Relaxed structures: Bi(0001) on N-ended TaN(11−21) (ε-TaN structure)

The metal film is strained to fit the substrate, and the learned potential PET-MAD placed it. DFT then relaxed the substrate's upper half and the film's two nearest planes, with the rest of the film rigid.

The substrate's slab alone (45 N and 45 Ta atoms), relaxed in r2SCAN+rVV10:
90
Lattice="6.792 5.886 0 -4.2553 11.7721 0 0 0 31.554" pbc="T T F"
Ta 0.936 1.137 5.503
N -0.17 2.947 5.5
Ta -0.413 5.121 5.502
Ta 5.533 5.121 5.502
N -2.049 6.472 5.503
N 3.898 6.472 5.503
Ta 1.781 7.023 5.503
N 0.675 8.833 5.5
Ta 0.432 11.007 5.502
N -1.203 12.358 5.503
Ta 2.627 12.909 5.503
N 1.521 14.719 5.5
N 1.604 5.009 5.946
N -3.497 10.895 5.946
N 2.45 10.895 5.946
Ta -1.084 8.114 6.273
Ta 4.863 8.114 6.273
Ta -0.238 13.999 6.273
Ta 0.992 3.452 7.27
Ta 3.235 5.393 7.268
Ta 1.837 9.338 7.27
Ta -1.865 11.279 7.268
Ta 4.081 11.279 7.268
Ta 2.683 15.224 7.27
N 1.209 1.311 7.514
N -0.623 4.874 7.514
N 5.324 4.874 7.514
N 2.055 7.197 7.514
N 0.223 10.76 7.514
N 2.9 13.083 7.514
N 3.093 3.297 7.776
N -2.008 9.183 7.776
N 3.938 9.183 7.776
Ta 0.267 6.555 8.24
Ta 6.213 6.555 8.24
Ta 1.113 12.441 8.24
Ta -1.282 3.767 9.216
Ta -2.701 7.691 9.216
Ta 3.246 7.691 9.216
Ta -0.437 9.653 9.216
Ta -1.855 13.577 9.216
Ta 0.409 15.539 9.216
N 0.802 3.241 9.424
N 3.469 5.553 9.424
N 1.648 9.127 9.424
N -1.631 11.439 9.424
N 4.315 11.439 9.424
N 2.493 15.014 9.424
N -0.616 7.573 9.769
N 5.33 7.573 9.769
N 0.229 13.459 9.769
Ta 1.69 4.9 10.215
Ta -3.411 10.785 10.211
Ta 2.537 10.785 10.216
Ta 0.171 2.101 11.132
Ta -1.262 6.031 11.137
Ta 4.688 6.028 11.135
Ta 1.014 7.992 11.136
Ta -0.409 11.91 11.135
Ta 1.855 13.872 11.128
N -1.089 3.917 11.331
N -0.245 9.799 11.337
N 0.596 15.685 11.332
N 3.082 7.463 11.395
N -2.022 13.341 11.397
N 3.917 13.344 11.384
N 0.791 5.961 11.768
N 6.743 5.956 11.771
N 1.639 11.847 11.771
Ta 3.102 3.219 12.217
Ta -2.024 9.126 12.151
Ta 3.959 9.112 12.208
Ta 2.475 6.079 13.048
Ta -2.615 11.959 13.048
Ta 0.096 4.247 13.101
Ta 0.959 10.111 13.14
Ta 3.322 11.967 13.057
Ta 1.78 15.998 13.103
N 4.514 5.85 13.288
N -1.441 5.872 13.297
N -0.586 11.694 13.294
N 2.076 4.23 13.583
Ta -0.07 7.311 13.618
Ta 5.862 7.292 13.613
N -3.016 10.093 13.556
N 2.948 10.124 13.583
Ta 0.74 13.173 13.607
N -1.133 3.199 14.166
N 0.566 14.961 14.187
N -0.071 9.045 14.346

The strained film alone (36 Bi atoms), relaxed in r2SCAN+rVV10:
36
Lattice="6.792 5.886 0 -4.2553 11.7721 0 0 0 31.554" pbc="T T F"
Bi 0.137 0.703 15.915
Bi 3.526 3.638 15.942
Bi -0.145 5.618 15.895
Bi 3.253 8.578 15.925
Bi -0.453 10.49 15.899
Bi 2.935 13.465 15.902
Bi 1.013 3.286 17.51
Bi 4.423 6.231 17.514
Bi 0.747 8.18 17.515
Bi -2.956 10.139 17.505
Bi 4.152 11.157 17.511
Bi 0.444 13.064 17.51
Bi 1.787 5.559 20.04
Bi -1.895 7.521 20.04
Bi 5.183 8.502 20.04
Bi 1.5 10.464 20.04
Bi -2.182 12.426 20.04
Bi 1.214 15.369 20.04
Bi 3.11 3.27 21.653
Bi -0.573 5.232 21.653
Bi 6.506 6.213 21.653
Bi 2.824 8.175 21.653
Bi -0.859 10.137 21.653
Bi 2.537 13.08 21.653
Bi 0.75 2.943 24.051
Bi 4.146 5.886 24.051
Bi 0.464 7.848 24.051
Bi -3.218 9.81 24.051
Bi 3.86 10.791 24.051
Bi 0.178 12.753 24.051
Bi 1.787 5.559 25.664
Bi -1.895 7.521 25.664
Bi 5.183 8.502 25.664
Bi 1.5 10.464 25.664
Bi -2.182 12.426 25.664
Bi 1.214 15.369 25.664

The substrate's slab alone (45 N and 45 Ta atoms), relaxed in r2SCAN+rVV10:
90
Lattice="6.792 5.886 0 -4.2553 11.7721 0 0 0 31.554" pbc="T T F"
Ta 0.936 1.137 5.503
N -0.17 2.947 5.5
Ta -0.413 5.121 5.502
Ta 5.533 5.121 5.502
N -2.049 6.472 5.503
N 3.898 6.472 5.503
Ta 1.781 7.023 5.503
N 0.675 8.833 5.5
Ta 0.432 11.007 5.502
N -1.203 12.358 5.503
Ta 2.627 12.909 5.503
N 1.521 14.719 5.5
N 1.604 5.009 5.946
N -3.497 10.895 5.946
N 2.45 10.895 5.946
Ta -1.084 8.114 6.273
Ta 4.863 8.114 6.273
Ta -0.238 13.999 6.273
Ta 0.992 3.452 7.27
Ta 3.235 5.393 7.268
Ta 1.837 9.338 7.27
Ta -1.865 11.279 7.268
Ta 4.081 11.279 7.268
Ta 2.683 15.224 7.27
N 1.209 1.311 7.514
N -0.623 4.874 7.514
N 5.324 4.874 7.514
N 2.055 7.197 7.514
N 0.223 10.76 7.514
N 2.9 13.083 7.514
N 3.093 3.297 7.776
N -2.008 9.183 7.776
N 3.938 9.183 7.776
Ta 0.267 6.555 8.24
Ta 6.213 6.555 8.24
Ta 1.113 12.441 8.24
Ta -1.282 3.767 9.216
Ta -2.701 7.691 9.216
Ta 3.246 7.691 9.216
Ta -0.437 9.653 9.216
Ta -1.855 13.577 9.216
Ta 0.409 15.539 9.216
N 0.802 3.241 9.424
N 3.469 5.553 9.424
N 1.648 9.127 9.424
N -1.631 11.439 9.424
N 4.315 11.439 9.424
N 2.493 15.014 9.424
N -0.616 7.573 9.769
N 5.33 7.573 9.769
N 0.229 13.459 9.769
Ta 1.689 4.901 10.219
Ta -3.412 10.787 10.219
Ta 2.535 10.787 10.219
Ta 0.166 2.103 11.136
Ta -1.256 6.025 11.139
Ta 4.691 6.025 11.139
Ta 1.011 7.989 11.136
Ta -0.41 11.911 11.139
Ta 1.857 13.875 11.136
N -1.09 3.914 11.34
N -0.244 9.8 11.34
N 0.601 15.686 11.34
N 3.074 7.45 11.389
N -2.027 13.336 11.389
N 3.92 13.336 11.389
N 0.794 5.962 11.774
N 6.74 5.962 11.774
N 1.639 11.848 11.774
Ta 3.084 3.231 12.16
Ta -2.017 9.117 12.16
Ta 3.93 9.117 12.16
Ta 0.104 4.228 13.138
Ta 2.486 6.07 13.055
Ta 0.95 10.114 13.138
Ta -2.615 11.956 13.055
Ta 3.332 11.956 13.055
Ta 1.795 16 13.138
N -1.434 5.835 13.3
N 4.513 5.835 13.3
N -0.588 11.721 13.3
N 2.1 4.212 13.561
Ta -0.075 7.299 13.618
Ta 5.872 7.299 13.618
N -3.001 10.098 13.561
N 2.946 10.098 13.561
Ta 0.771 13.185 13.618
N -0.943 3.158 14.325
N -0.097 9.044 14.325
N 0.749 14.93 14.325

The strained film alone (36 Bi atoms), relaxed in r2SCAN+rVV10:
36
Lattice="6.792 5.886 0 -4.2553 11.7721 0 0 0 31.554" pbc="T T F"
Bi 0.466 1.873 15.579
Bi 3.862 4.816 15.579
Bi 0.179 6.778 15.579
Bi 3.575 9.721 15.579
Bi -0.107 11.683 15.579
Bi 3.289 14.626 15.579
Bi 1.361 4.452 17.174
Bi 4.757 7.395 17.174
Bi 1.075 9.357 17.174
Bi -2.608 11.319 17.174
Bi 4.471 12.3 17.174
Bi 0.788 14.262 17.174
Bi -1.309 3.718 19.724
Bi 2.087 6.661 19.724
Bi -1.595 8.623 19.724
Bi 1.801 11.566 19.724
Bi -1.882 13.528 19.724
Bi 1.514 16.471 19.724
Bi 0.014 1.429 21.337
Bi 3.41 4.372 21.337
Bi -0.272 6.334 21.337
Bi 3.124 9.277 21.337
Bi -0.559 11.239 21.337
Bi 2.837 14.182 21.337
Bi 1.051 4.045 23.735
Bi 4.447 6.988 23.735
Bi 0.764 8.95 23.735
Bi -2.918 10.912 23.735
Bi 4.16 11.893 23.735
Bi 0.478 13.855 23.735
Bi -1.309 3.718 25.348
Bi 2.087 6.661 25.348
Bi -1.595 8.623 25.348
Bi 1.801 11.566 25.348
Bi -1.882 13.528 25.348
Bi 1.514 16.471 25.348
